Relaxed point defects in Mg3WO6 (P21/c)

Each is one defect in a periodic cell, named by the atoms that it adds and removes. Nearby atoms may have rearranged, and its site needn't be the most stable one. Unless it was free, the lattice is the bulk crystal's, which may come from another functional.

O in place of one W atom (Mg24O49W7, charge +3, atomic moments summing to 0.9 μB), loosely relaxed in r2SCAN:
80
Lattice="-10.1919 0 -0.0027 -5.0625 5.3002 7.5518 5.0625 5.3002 -7.5518" pbc="T T T"
Mg -2.514 5.101 -5.836
Mg 2.599 5.006 -5.635
O 0.616 5.7 -5.573
O -4.37 6.012 -5.453
O -0.818 3.564 -4.26
O -1.746 6.037 -4.187
O -4.755 5.78 -4.086
O -6.948 6.033 -4.041
W -0.016 5.269 -3.824
Mg 2.475 7.891 -3.847
Mg -2.55 2.62 -3.734
O 1.497 4.262 -3.28
O -4.165 6.819 -3.255
O 0.815 6.862 -3.181
O -3.645 4.061 -2.424
Mg -2.543 5.73 -2.275
Mg -5.215 2.779 -2.122
Mg -7.571 5.511 -2.133
Mg -0.041 3.023 -2.015
O -0.696 4.988 -2.008
Mg -5.161 8.131 -1.922
Mg 0.041 8.145 -1.89
O -7.162 2.173 -1.754
O -1.907 7.613 -1.757
O -1.845 2.171 -1.746
O -7.077 7.568 -1.703
O -5.977 4.527 -1.232
O -3.287 4.336 -0.977
O -8.593 4.323 -0.655
O -3.279 9.733 -0.58
O -4.235 1.918 -0.421
O -4.213 7.215 -0.424
O -8.445 9.755 -0.442
O -9.446 1.805 -0.307
O -9.328 7.19 -0.286
Mg -5.049 0.068 -0.082
W -7.869 2.683 -0.093
Mg -0.092 5.385 -0.126
W -2.513 2.574 -0.025
W -2.554 8.064 -0.003
Mg -4.838 5.452 0.079
W -7.653 8.045 0.063
O -6.19 3.946 0.162
O -1.099 3.752 0.446
O -6.143 9.118 0.525
O -1.661 1.13 0.709
O -6.699 1.346 0.668
O -1.682 6.475 0.674
O -6.679 6.581 0.749
O -1.044 9.062 0.679
Mg -5.111 2.383 1.533
Mg -10.176 7.623 1.606
Mg -10.239 2.541 1.707
O -8.258 3.19 1.73
O -3.272 3.173 1.653
Mg -5.181 7.767 1.711
Mg -7.519 5.101 1.786
O -3.292 8.39 1.788
O -8.334 8.429 1.916
Mg -2.329 4.998 1.963
O -9.514 5.644 2.028
O -4.317 5.748 2.006
O -5.849 3.631 2.971
O -11.103 3.722 3.145
O -6.715 6.081 3.418
O -11.117 7.796 3.373
Mg -7.504 2.587 3.533
O -11.645 6.37 3.483
W -5.043 5.225 3.709
Mg -2.859 7.861 3.692
W -9.948 5.141 3.801
O -3.428 4.322 4.177
O -8.551 4.096 4.262
O -9.126 6.645 4.514
O -4.293 6.794 4.477
Mg -7.525 5.496 5.417
O -10.803 4.835 5.536
O -5.669 4.759 5.53
Mg -12.711 5.472 5.537
Mg -5.14 5.288 7.449

O in place of one W atom (Mg24O49W7, charge +1, atomic moments summing to 0.9 μB), loosely relaxed in r2SCAN:
80
Lattice="-10.1919 0 -0.0027 -5.0625 5.3002 7.5518 5.0625 5.3002 -7.5518" pbc="T T T"
O -4.244 6.128 -6.36
Mg -2.522 5.107 -5.802
O 0.659 5.654 -5.555
Mg 2.854 4.818 -5.259
O -0.767 3.557 -4.389
O -6.395 6.446 -4.397
O -6.139 3.548 -4.331
O -1.753 6.027 -4.111
W 0.004 5.17 -3.846
Mg -2.498 2.654 -3.674
Mg -7.601 7.966 -3.727
O -5.255 6.022 -3.597
O 1.637 4.366 -3.384
O -4.469 7.207 -3.392
O 0.897 6.86 -3.246
Mg -5.339 3.311 -2.586
O -3.501 4.125 -2.461
O -0.54 4.893 -1.985
Mg -2.365 5.657 -2.035
Mg -7.925 5.64 -1.903
Mg 0.016 8.115 -1.928
O -1.811 2.115 -1.77
O -6.974 7.604 -1.766
O -1.931 7.563 -1.849
O -7.032 2.266 -1.73
O -6.09 4.937 -1.7
Mg -5.055 8.319 -1.73
Mg 0.055 2.926 -1.56
O -3.323 4.211 -0.953
O -3.43 9.476 -0.719
O -8.559 4.133 -0.595
O -8.545 9.514 -0.634
O -4.109 1.689 -0.508
O -9.174 6.919 -0.505
O -4.239 7.031 -0.439
O -9.048 1.459 -0.159
Mg -5.048 5.331 -0.065
Mg -0.14 10.404 -0.138
Mg -5.018 0.011 -0.01
W -2.489 2.348 -0.007
W -7.373 2.79 0.039
W -2.574 7.902 0.005
W -7.663 7.959 -0.012
Mg -0.072 5.255 0.06
O -0.85 3.366 0.342
O -6.092 8.977 0.408
O -5.902 3.691 0.536
O -1.879 6.179 0.471
O -0.939 8.716 0.458
O -1.817 0.772 0.608
O -6.583 1.184 0.717
O -6.79 6.433 0.752
O -3.185 3.112 1.616
Mg -5.176 7.632 1.628
O -3.251 8.298 1.735
Mg -5.023 2.344 1.845
O -8.192 3.136 1.779
O -9.641 5.764 1.945
O -8.293 8.496 1.854
Mg -10.13 2.51 2.012
Mg -2.5 4.988 2.038
Mg -7.738 5.146 2.036
Mg -10.16 7.788 2.007
O -4.437 5.725 2.058
O -11.168 3.837 3.052
O -5.847 3.604 3.225
O -11.892 6.223 3.422
O -6.735 6.142 3.469
Mg -7.575 2.632 3.716
W -5.077 5.261 3.792
W -10.268 5.356 3.795
Mg -2.671 7.883 3.757
O -8.679 4.327 4.111
O -3.48 4.322 4.206
O -9.347 6.943 4.258
O -4.238 6.815 4.631
Mg -7.656 5.459 5.431
O -5.767 4.783 5.569
O -10.858 4.957 5.572
Mg -12.817 5.594 5.577

O in place of one W atom (Mg24O49W7, charge +5, atomic moments summing to 0.9 μB), loosely relaxed in r2SCAN:
80
Lattice="-10.1919 0 -0.0027 -5.0625 5.3002 7.5518 5.0625 5.3002 -7.5518" pbc="T T T"
Mg -2.544 5.12 -5.839
O 0.624 5.717 -5.605
Mg 2.581 4.893 -5.515
O -4.517 6.043 -5.396
O -0.751 3.576 -4.295
O -1.737 6.053 -4.183
O -4.989 5.822 -4.032
O -6.425 6.033 -4.018
W 0.017 5.24 -3.854
O 1.704 4.417 -3.491
O -4.311 6.821 -3.205
O 0.943 6.857 -3.218
O -3.732 4.128 -2.269
Mg -2.488 5.798 -2.249
Mg -5.277 2.673 -2.148
O -0.621 4.995 -2.05
Mg -7.675 5.568 -2.04
Mg 0.02 8.092 -1.962
O -7.201 2.145 -1.777
O -1.933 2.163 -1.776
Mg -0.121 2.995 -1.772
O -1.918 7.628 -1.798
O -7.056 7.597 -1.721
Mg -5.129 8.248 -1.742
O -5.98 4.556 -1.334
O -3.28 4.401 -0.976
O -8.614 4.264 -0.707
O -3.336 9.657 -0.632
O -4.253 1.911 -0.453
O -4.184 7.142 -0.418
O -8.426 9.768 -0.383
O -9.313 7.18 -0.327
O -9.417 1.735 -0.224
Mg -5.033 0.07 -0.052
W -7.847 2.644 -0.095
Mg -0.088 5.376 -0.1
W -2.531 2.469 0.015
O -6.128 3.911 -0.022
W -2.546 8.034 0.009
Mg -4.944 5.478 0.132
W -7.662 8.043 0.054
O -1.037 3.624 0.261
O -6.093 9.059 0.455
O -1.692 6.42 0.628
O -1.756 1.014 0.741
O -6.676 1.342 0.67
O -6.717 6.539 0.729
O -1.059 9.029 0.695
Mg -5.078 2.364 1.622
O -3.241 3.22 1.604
Mg -10.167 7.61 1.617
Mg -10.177 2.661 1.689
O -8.194 3.211 1.719
Mg -5.163 7.74 1.685
Mg -7.571 5.127 1.834
O -3.287 8.335 1.771
O -8.302 8.439 1.921
Mg -2.417 5.072 2.022
O -9.535 5.642 1.987
O -4.367 5.782 2.026
O -5.798 3.628 3.021
O -11.136 3.775 3.068
O -6.742 6.044 3.421
O -11.14 7.845 3.363
Mg -7.47 2.622 3.549
O -11.664 6.425 3.451
Mg -7.546 7.826 3.738
Mg -2.891 7.864 3.746
Mg -12.701 2.684 3.797
W -9.99 5.163 3.779
W -5.042 5.259 3.751
O -3.378 4.405 4.143
O -8.598 4.096 4.22
O -9.129 6.676 4.443
O -4.383 6.861 4.52
Mg -7.548 5.45 5.402
O -5.656 4.745 5.542
O -10.815 4.887 5.512
Mg -12.723 5.463 5.583
Mg -5.162 5.232 7.451

O in place of one W atom (Mg24O49W7, charge -1, atomic moments summing to 2.5 μB), loosely relaxed in r2SCAN:
80
Lattice="-10.1919 0 -0.0027 -5.0625 5.3002 7.5518 5.0625 5.3002 -7.5518" pbc="T T T"
Mg -0.008 5.241 -7.451
O -4.347 5.824 -5.887
O 0.733 5.645 -5.584
Mg 2.749 4.917 -5.368
Mg -2.701 5.007 -5.208
O -6.147 3.652 -4.511
O -0.902 3.792 -4.483
O -6.35 6.499 -4.361
O -1.482 6.388 -4.343
Mg 2.48 2.675 -3.756
W 0.01 5.31 -3.813
Mg -2.502 2.693 -3.656
O -5.326 6.225 -3.472
O 1.704 4.543 -3.427
O -4.507 7.325 -3.392
O -3.373 4.456 -3.331
O 0.801 7.037 -3.269
Mg -5.108 3.533 -2.856
O -0.6 4.889 -2.045
O -1.941 7.465 -1.877
O -1.87 2.196 -1.772
O -6.931 2.334 -1.823
Mg -2.587 5.459 -1.827
Mg -7.838 5.563 -1.763
O -6.972 7.485 -1.83
Mg -0.031 8.143 -1.711
O -5.992 4.813 -1.641
Mg -5.131 8.277 -1.576
Mg 0.034 2.874 -1.531
O -8.604 9.343 -0.717
O -3.502 9.377 -0.706
O -8.568 4.07 -0.626
O -4.11 6.797 -0.616
O -9.079 1.487 -0.543
O -4.03 1.504 -0.52
O -3.336 4.17 -0.469
O -9.159 6.795 -0.548
W -2.612 2.518 0.018
W -7.471 2.571 -0.014
W -2.601 7.819 -0.017
W -7.672 7.866 0.025
Mg -0.056 10.533 -0.04
Mg -10.183 5.177 0.085
Mg -5.056 5.162 0.107
O -0.857 3.378 0.346
O -5.995 8.73 0.314
O -0.934 8.698 0.257
O -6.832 0.868 0.507
O -1.74 6.198 0.54
O -1.747 0.86 0.633
O -5.94 3.419 0.573
O -6.831 6.253 0.638
O -3.285 8.235 1.691
O -8.303 8.333 1.743
O -3.148 2.945 1.847
O -8.242 3.036 1.758
Mg -10.166 2.434 1.88
O -9.544 5.715 1.95
Mg -5.25 7.588 1.876
Mg -10.287 7.693 1.879
Mg -2.497 4.969 2.037
O -4.4 5.674 1.99
Mg -5.064 2.362 2.123
Mg -7.642 5.019 2.108
O -11.121 3.858 3.048
O -5.962 3.82 3.188
O -11.774 6.326 3.292
O -6.602 6.38 3.253
Mg -7.561 2.71 3.773
W -10.221 5.388 3.783
W -5.066 5.389 3.826
Mg -12.714 2.765 3.874
O -8.552 4.466 4.12
O -3.421 4.529 4.2
O -9.353 7.013 4.264
O -4.307 7.05 4.38
O -10.849 4.919 5.536
O -5.771 4.93 5.547
Mg -7.744 5.547 5.712
Mg -12.778 5.578 5.828

O in place of one W atom (Mg24O49W7, charge -3, atomic moments summing to 0.9 μB), loosely relaxed in r2SCAN:
80
Lattice="-10.1919 0 -0.0027 -5.0625 5.3002 7.5518 5.0625 5.3002 -7.5518" pbc="T T T"
O -4.619 5.768 -5.852
O 0.497 5.664 -5.556
Mg -6.367 4.957 -5.45
Mg -3.192 4.96 -4.938
O -6.005 3.336 -4.455
O -0.789 3.499 -4.324
O -1.717 6.082 -4.091
W -0.025 5.197 -3.864
O -6.672 6.205 -3.926
Mg 2.531 7.946 -3.778
O -5.291 5.954 -3.368
O -3.423 4.184 -3.163
O 1.487 4.185 -3.239
O 0.916 6.745 -3.153
O -4.519 7.137 -3.246
Mg -5.123 3.276 -2.697
Mg -7.692 5.566 -2.087
Mg 0.06 2.96 -1.995
O -0.652 4.884 -1.953
Mg -2.562 5.447 -1.952
Mg -0.022 8.136 -1.999
O -1.858 2.205 -1.755
O -6.96 2.34 -1.829
O -1.947 7.529 -1.811
O -5.907 4.816 -1.698
O -7.039 7.602 -1.746
Mg -5.109 8.331 -1.657
O -3.448 9.583 -0.674
O -8.384 9.723 -0.611
O -9.213 1.894 -0.538
O -8.382 4.46 -0.457
O -4.14 7 -0.474
O -4.171 1.818 -0.358
O -9.296 7.172 -0.376
O -3.247 4.387 -0.329
Mg 0.069 0.123 -0.173
W -7.559 2.688 -0.066
Mg 0.002 5.309 -0.07
Mg -5.108 0.077 -0.015
W -2.535 2.607 0.004
Mg -5.058 5.297 0.002
W -2.579 8.026 0.003
W -7.656 8.121 -0.002
O -5.971 8.933 0.346
O -1.007 9.015 0.41
O -0.933 3.615 0.51
O -6.692 1.214 0.608
O -6.101 3.754 0.617
O -1.593 6.457 0.623
O -1.741 1.058 0.664
O -6.705 6.528 0.692
Mg -7.648 5.028 1.621
Mg -10.219 7.626 1.626
Mg -5.085 2.385 1.68
Mg -2.454 4.949 1.702
Mg -5.214 7.608 1.683
O -3.306 8.211 1.718
Mg -10.123 2.382 1.769
O -8.269 3.05 1.798
O -8.295 8.373 1.815
O -3.183 2.986 1.871
O -4.424 5.614 2.023
O -9.551 5.689 1.987
O -11.039 3.638 3.129
O -5.824 3.479 3.291
O -11.901 6.036 3.403
O -6.747 6.032 3.36
Mg -2.588 7.883 3.615
Mg -7.621 2.602 3.704
W -10.204 5.218 3.745
W -5.09 5.182 3.754
Mg -7.6 7.854 3.8
O -8.681 4.202 4.25
O -3.567 4.213 4.355
O -9.243 6.749 4.415
O -4.192 6.761 4.401
Mg -12.738 5.639 5.398
Mg -7.705 5.538 5.452
O -10.866 4.942 5.574
O -5.784 4.891 5.576

O in place of one W atom (Mg24O49W7, charge -5, atomic moments summing to 0.9 μB), loosely relaxed in r2SCAN:
80
Lattice="-10.1919 0 -0.0027 -5.0625 5.3002 7.5518 5.0625 5.3002 -7.5518" pbc="T T T"
O -4.595 5.718 -5.843
O 0.213 5.792 -5.615
Mg -6.312 4.897 -5.504
Mg -3.133 5.055 -4.865
O 2.09 5.47 -4.776
O -5.977 3.291 -4.477
O -0.663 3.495 -4.225
O -1.601 6.072 -4.101
O -7.029 6.098 -4.029
W 0.111 5.292 -3.706
Mg -2.423 7.889 -3.743
Mg 2.488 7.962 -3.739
O -4.089 6.97 -3.379
O -3.444 4.097 -3.247
O 0.826 6.895 -3.061
O 1.518 4.108 -2.975
Mg -5.155 3.312 -2.702
Mg 0.053 2.943 -2.165
Mg -3.619 5.571 -2.077
Mg -5.091 8.097 -2.129
O -0.595 4.923 -1.976
Mg -7.415 5.447 -1.984
O -1.834 2.276 -1.756
O -6.898 2.397 -1.845
O -5.574 4.987 -1.77
O -1.8 7.744 -1.771
O -7.014 7.552 -1.749
Mg 0.12 8.315 -1.716
O -9.217 1.949 -0.652
O -8.438 9.648 -0.655
O -4.094 7.045 -0.589
O -3.362 9.674 -0.594
O -8.316 4.513 -0.36
O -3.239 4.418 -0.31
O -9.232 7.133 -0.286
Mg 0.1 0.224 -0.155
O -4.1 1.838 -0.248
W -7.576 2.672 -0.069
Mg 0.003 5.306 -0.102
W -2.547 8.061 -0.054
Mg -5.088 0.071 -0.032
W -2.436 2.672 0.032
W -7.574 8.113 0.032
Mg -5.095 5.284 0.064
O -6.84 1.097 0.449
O -5.978 8.953 0.435
O -0.912 9.033 0.385
O -1.654 1.083 0.57
O -6.077 3.687 0.605
O -1.548 6.507 0.63
O -0.933 3.681 0.666
O -6.651 6.511 0.715
Mg -7.641 4.999 1.622
Mg -2.449 5.022 1.644
Mg -10.181 7.619 1.593
Mg -4.984 2.452 1.653
O -3.275 8.203 1.699
O -8.213 3.014 1.808
Mg -5.172 7.651 1.768
O -8.244 8.374 1.818
O -3.118 3.042 1.919
O -4.407 5.642 1.993
O -9.524 5.675 2.052
Mg -9.922 2.218 2.359
O -5.792 3.554 3.215
O -11.85 5.978 3.394
O -6.7 6.102 3.355
O -10.942 3.519 3.455
Mg -2.567 7.904 3.602
W -5.07 5.201 3.746
W -10.131 5.257 3.816
Mg -7.526 7.893 3.789
O -8.557 4.298 4.254
O -4.097 6.753 4.338
O -3.554 4.246 4.375
O -9.24 6.768 4.512
Mg -12.69 5.664 5.421
O -10.813 4.935 5.633
O -5.745 4.997 5.568
Mg -7.669 5.622 5.55

O in place of one W atom (Mg24O49W7, charge -7, atomic moments summing to 0.9 μB), loosely relaxed in r2SCAN:
80
Lattice="-10.1919 0 -0.0027 -5.0625 5.3002 7.5518 5.0625 5.3002 -7.5518" pbc="T T T"
O 0.72 5.64 -5.482
O -5.254 4.836 -5.438
Mg 2.832 4.918 -5.259
Mg -5.371 6.911 -4.941
Mg -3.396 5.082 -4.793
O -6.038 3.179 -4.346
O -1.64 6.081 -4.299
O -0.747 3.494 -4.193
O -6.966 6.275 -3.974
Mg -2.535 7.897 -3.833
Mg 2.378 7.936 -3.757
W -0.059 5.33 -3.745
O -4.1 6.817 -3.41
O 1.58 4.237 -3.325
O -3.473 4.044 -3.164
O 0.704 6.901 -3.056
Mg -5.218 3.183 -2.507
Mg 0.072 2.975 -2.221
Mg -7.373 5.425 -2.198
Mg -5.117 8.05 -2.22
O -0.554 4.894 -1.958
Mg -3.708 5.513 -2.013
O -1.878 7.661 -1.872
O -6.998 2.295 -1.803
O -1.823 2.268 -1.709
O -5.597 4.949 -1.72
O -7.02 7.615 -1.688
Mg 0.066 8.315 -1.692
O -9.291 1.902 -0.828
O -4.127 7.082 -0.612
O -8.438 9.692 -0.564
O -3.314 9.707 -0.566
O -8.392 4.408 -0.397
O -4.039 1.811 -0.287
O -3.301 4.431 -0.299
O -9.205 7.146 -0.246
Mg 0.035 5.339 -0.075
W -2.524 8.035 -0.132
Mg -5.021 0.055 -0.031
W -2.418 2.725 0.047
Mg -10.13 0.199 0.061
Mg -5.186 5.216 0.117
W -7.543 8.159 0.058
O -0.885 8.928 0.124
W -7.84 2.501 0.258
O -6.529 1.228 0.532
O -5.959 9.003 0.512
O -0.998 3.79 0.62
O -1.603 6.51 0.624
O -6.2 3.692 0.683
O -6.613 6.568 0.74
O -1.599 1.181 0.784
O -8.873 1.122 1.342
Mg -7.648 5.083 1.507
Mg -5.053 2.354 1.559
Mg -10.169 7.858 1.618
Mg -2.516 5.043 1.652
O -3.194 8.331 1.701
Mg -5.101 7.681 1.812
O -3.202 3.085 1.898
O -8.259 3.294 1.934
O -8.224 8.378 1.865
O -4.445 5.643 1.985
O -9.561 5.741 2.072
O -5.782 3.508 3.243
O -10.942 3.485 3.406
O -11.912 5.916 3.41
O -6.785 6.043 3.36
W -10.175 5.196 3.783
W -5.137 5.166 3.764
Mg -2.59 7.8 3.751
Mg -7.584 7.862 3.772
O -4.216 6.793 4.206
O -8.645 4.22 4.357
O -3.593 4.259 4.451
O -9.239 6.707 4.527
Mg -7.725 5.63 5.514
Mg -12.708 5.675 5.518
O -10.84 4.894 5.635
O -5.793 5.03 5.568

Mg in place of one O atom (Mg25O47W8, charge +2), loosely relaxed in r2SCAN:
80
Lattice="-10.1919 0 -0.0027 -5.0625 5.3002 7.5518 5.0625 5.3002 -7.5518" pbc="T T T"
Mg -4.212 4.888 -6.628
Mg -1.803 4.805 -5.516
O 0.553 5.675 -5.507
Mg 2.552 5.075 -5.339
O -5.89 3.623 -4.35
O -0.821 3.701 -4.201
O -6.571 6.276 -4.064
O -1.541 6.253 -4.131
Mg -7.644 2.65 -3.744
W -5.034 5.256 -3.691
W 0.08 5.426 -3.599
O 1.697 4.467 -3.369
O -3.461 4.324 -3.243
O -4.095 6.807 -3.191
O 0.863 7.003 -3.033
Mg -5.007 8.243 -2.124
Mg -2.544 5.664 -2.038
Mg -5.249 2.768 -1.857
O -5.795 4.725 -1.894
O -0.643 4.944 -1.915
O -7.173 2.123 -1.78
Mg 0.002 2.903 -1.796
O -6.879 7.552 -1.79
O -1.816 7.637 -1.767
Mg -7.634 5.444 -1.747
Mg 0.105 8.368 -1.583
O -1.853 2.047 -1.525
O -8.706 4.039 -0.664
O -8.426 9.435 -0.738
O -3.089 9.846 -0.611
Mg -1.055 0.367 -0.475
O -3.319 4.448 -0.511
O -4.086 7.226 -0.512
O -9.169 6.984 -0.364
O -4.293 1.889 -0.303
O -9.472 1.44 -0.163
W -2.53 8.096 -0.052
Mg -10.197 5.309 0.029
Mg -5.096 5.321 -0.029
W -7.511 7.875 -0.048
W -7.775 2.521 0.065
W -2.668 2.797 0.118
O -6.251 3.538 0.389
O -0.757 9.108 0.354
O -6.856 6.197 0.492
O -6.898 0.895 0.612
O -1.061 3.717 0.572
O -5.979 8.845 0.59
O -1.57 6.577 0.66
O -1.862 1.255 0.999
Mg -5.185 2.351 1.705
Mg -10.245 7.664 1.717
O -8.294 8.517 1.726
Mg -10.373 2.326 1.805
O -8.399 2.926 1.814
Mg -2.514 5.143 1.823
O -3.104 8.449 1.777
O -3.331 3.162 1.869
Mg -7.555 4.924 1.945
O -4.448 5.786 1.887
O -9.493 5.658 2.008
Mg -4.973 7.773 2.056
O -5.98 3.755 2.975
O -11.046 3.641 3.251
O -11.795 6.197 3.349
O -6.756 6.246 3.318
Mg -7.558 2.641 3.735
W -10.215 5.27 3.719
W -5.061 5.292 3.673
Mg -7.669 7.98 3.686
Mg -2.554 2.666 3.783
O -8.657 4.22 4.183
O -3.495 4.419 4.16
O -4.323 6.969 4.273
O -9.276 6.833 4.424
Mg -7.73 5.64 5.131
O -5.817 4.871 5.363
O -10.752 4.901 5.602
Mg -12.687 5.469 5.581
Mg -10.033 5.287 7.498

Mg in place of one O atom (Mg25O47W8, charge +4), loosely relaxed in r2SCAN:
80
Lattice="-10.1919 0 -0.0027 -5.0625 5.3002 7.5518 5.0625 5.3002 -7.5518" pbc="T T T"
Mg -1.793 4.745 -5.484
O 0.511 5.627 -5.54
Mg 2.554 5.108 -5.378
O -6.18 6.311 -4.412
O -5.829 3.692 -4.286
O -0.771 3.692 -4.183
O -1.523 6.275 -4.148
Mg -2.517 7.93 -3.774
Mg -7.701 2.704 -3.707
W 0.108 5.44 -3.619
O -3.436 4.431 -3.54
W -5.115 5.189 -3.404
O 1.818 4.615 -3.345
O 0.858 7.073 -3.169
O -4.082 6.739 -2.979
Mg -2.499 5.671 -2.087
Mg -4.909 8.286 -2.006
O -0.603 4.973 -1.943
O -6.781 7.453 -1.867
Mg -5.313 2.599 -1.801
O -5.834 4.739 -1.792
O -7.236 2.126 -1.707
Mg -0.073 2.878 -1.737
O -1.79 7.625 -1.72
O -1.927 2.058 -1.578
Mg 0.119 8.322 -1.649
Mg -7.772 5.39 -1.522
O -8.353 9.312 -0.982
O -3.407 4.411 -0.707
O -8.807 3.936 -0.597
O -3.064 9.818 -0.609
O -9.099 6.893 -0.478
Mg -1.14 0.333 -0.448
O -4.044 7.235 -0.39
O -4.378 1.866 -0.261
O -9.616 1.409 -0.061
W -7.454 7.836 -0.139
W -2.476 8.075 0.004
Mg -4.924 10.555 -0.041
W -7.828 2.47 0.144
W -2.751 2.818 0.069
Mg -5.025 5.349 0.067
Mg -0.052 5.327 0.064
O -6.862 6.138 0.442
O -0.682 9.153 0.403
O -6.322 3.44 0.488
O -1.152 3.751 0.493
O -5.957 8.8 0.539
O -7.187 0.73 0.623
Mg -9.073 10.184 0.559
O -1.53 6.592 0.741
O -1.989 1.281 0.939
O -8.298 8.597 1.59
Mg -10.485 2.408 1.723
O -3.368 3.214 1.816
Mg -10.194 7.733 1.752
O -3.045 8.488 1.835
Mg -5.163 2.362 1.857
O -8.475 2.878 1.877
O -4.426 5.822 1.912
Mg -7.554 4.916 1.987
Mg -2.494 5.124 2.005
O -9.471 5.696 2.013
Mg -4.917 7.793 2.034
O -6.022 3.787 3.018
O -11.126 3.761 3.142
O -6.761 6.26 3.306
O -11.77 6.29 3.456
W -10.199 5.297 3.711
W -5.071 5.326 3.695
Mg -7.631 7.97 3.744
Mg -12.699 2.688 3.783
O -3.468 4.457 4.038
O -8.689 4.204 4.196
O -4.33 6.987 4.329
O -9.263 6.872 4.413
Mg -7.728 5.626 5.121
O -5.78 4.879 5.386
Mg -12.649 5.485 5.444
O -10.726 4.919 5.604

Mg in place of one O atom (Mg25O47W8, charge +3, atomic moments summing to 0.6 μB), loosely relaxed in r2SCAN:
80
Lattice="-10.1919 0 -0.0027 -5.0625 5.3002 7.5518 5.0625 5.3002 -7.5518" pbc="T T T"
Mg -4.091 4.912 -6.783
Mg -1.727 4.78 -5.531
O 0.506 5.657 -5.506
Mg 2.506 5.104 -5.383
O -5.872 3.644 -4.367
O -0.814 3.684 -4.162
O -1.566 6.226 -4.122
O -6.563 6.266 -4.111
Mg -7.651 2.66 -3.75
W -5.12 5.203 -3.581
W 0.071 5.433 -3.575
O 1.694 4.478 -3.347
O -3.517 4.293 -3.223
O -4.112 6.765 -3.189
O 0.867 7.009 -3.042
Mg -4.98 8.251 -2.155
Mg -2.561 5.662 -2.06
Mg -0.025 2.903 -1.856
O -5.831 4.76 -1.866
O -0.652 4.965 -1.901
O -7.162 2.138 -1.769
Mg -5.226 2.728 -1.811
O -6.836 7.513 -1.799
O -1.81 7.646 -1.766
Mg -7.726 5.457 -1.673
Mg 0.114 8.363 -1.584
O -1.863 2.055 -1.514
O -8.373 9.394 -0.831
O -8.75 3.998 -0.653
O -3.062 9.86 -0.593
Mg -1.077 0.363 -0.465
O -3.357 4.435 -0.538
O -4.068 7.233 -0.514
O -9.134 6.962 -0.38
O -4.298 1.869 -0.269
O -9.488 1.418 -0.151
W -7.464 7.868 -0.079
W -2.519 8.096 -0.051
Mg -10.215 5.319 0.046
Mg -5.089 5.333 0.021
W -7.786 2.508 0.067
W -2.678 2.809 0.119
O -0.705 9.134 0.349
O -6.265 3.509 0.398
O -6.869 6.181 0.499
O -6.979 0.845 0.607
O -1.104 3.765 0.598
O -5.947 8.815 0.591
O -1.554 6.602 0.679
O -1.834 1.282 1.006
Mg -5.18 2.347 1.728
Mg -10.206 7.703 1.673
O -8.281 8.599 1.693
Mg -10.401 2.382 1.794
O -8.414 2.917 1.817
Mg -2.511 5.148 1.849
O -3.088 8.466 1.783
O -3.343 3.153 1.868
O -4.44 5.794 1.887
Mg -7.572 4.92 1.985
O -9.494 5.682 2.015
Mg -4.945 7.766 2.096
O -5.994 3.753 2.976
O -11.039 3.646 3.267
O -6.752 6.258 3.318
O -11.801 6.198 3.383
Mg -7.568 2.627 3.736
W -10.209 5.284 3.724
W -5.066 5.281 3.675
Mg -7.68 7.987 3.668
Mg -2.546 2.663 3.772
O -3.495 4.409 4.117
O -8.648 4.221 4.178
O -4.297 6.957 4.274
O -9.272 6.839 4.433
Mg -7.721 5.646 5.129
O -5.801 4.881 5.366
Mg -12.676 5.486 5.503
O -10.737 4.906 5.605
Mg -10.021 5.27 7.486

W in place of one O atom (Mg24O47W9, charge +2), loosely relaxed in r2SCAN:
80
Lattice="-10.1919 0 -0.0027 -5.0625 5.3002 7.5518 5.0625 5.3002 -7.5518" pbc="T T T"
Mg -1.88 4.924 -5.804
Mg 2.52 5.1 -5.739
O 0.571 5.67 -5.592
W -4.513 4.023 -5.495
O -0.69 3.591 -4.407
O -6.804 6.227 -4.25
O -6.012 3.554 -4.228
O -1.654 6.086 -4.111
Mg -2.55 7.866 -3.878
Mg 2.399 2.651 -3.751
W 0.036 5.247 -3.755
W -5.23 5.465 -3.677
O -3.694 4.156 -3.393
O 1.561 4.295 -3.192
O 0.952 6.804 -3.198
O -4.172 6.889 -3.074
Mg -2.582 5.532 -2.191
Mg -5.094 2.949 -2.118
Mg 0.038 8.217 -2.117
O -0.676 4.908 -1.99
O -5.828 4.895 -1.893
Mg -7.742 5.608 -1.937
O -7.047 2.301 -1.758
O -1.867 2.283 -1.805
Mg 0.068 2.959 -1.785
O -6.951 7.646 -1.782
O -1.866 7.583 -1.764
Mg -5.037 8.292 -1.721
O -3.35 4.396 -0.654
O -9.206 7.115 -0.593
O -3.353 9.675 -0.617
O -4.225 1.903 -0.489
O -8.493 4.359 -0.5
O -9.287 1.812 -0.292
O -4.16 7.142 -0.3
Mg -5.043 0.13 -0.159
W -2.592 2.758 -0.071
Mg -5.07 5.325 -0.05
Mg -0.037 5.395 -0.075
W -2.507 8.044 -0.067
W -7.62 2.714 0.018
W -7.63 7.96 -0.044
O -8.594 9.665 0.097
O -5.987 9.025 0.322
O -1.011 3.713 0.407
O -6.637 1.212 0.634
O -1.706 1.159 0.583
O -6.159 3.779 0.589
O -1.721 6.357 0.578
O -6.769 6.465 0.666
O -0.91 8.981 0.673
Mg -10.258 2.449 1.602
Mg -5.018 7.732 1.619
Mg -5.11 2.391 1.691
O -8.331 3.01 1.833
O -3.22 3.083 1.759
Mg -7.645 5.024 1.793
Mg -2.487 4.984 1.839
O -3.105 8.356 1.812
O -7.91 8.33 1.939
O -9.604 5.676 1.982
O -4.431 5.668 2.036
Mg -10.974 7.204 2.025
O -11.03 3.621 3.132
O -5.814 3.53 3.279
O -6.757 6.043 3.419
O -11.878 6.146 3.39
Mg -2.549 2.673 3.726
W -10.113 5.152 3.776
W -5.096 5.242 3.755
Mg -7.509 7.892 3.826
O -8.614 4.206 4.254
O -3.568 4.234 4.447
O -9.254 6.744 4.399
O -4.221 6.798 4.486
Mg -12.709 5.693 5.3
Mg -7.644 5.598 5.446
O -10.874 4.929 5.527
O -5.793 4.86 5.581
Mg -5.212 5.441 7.333
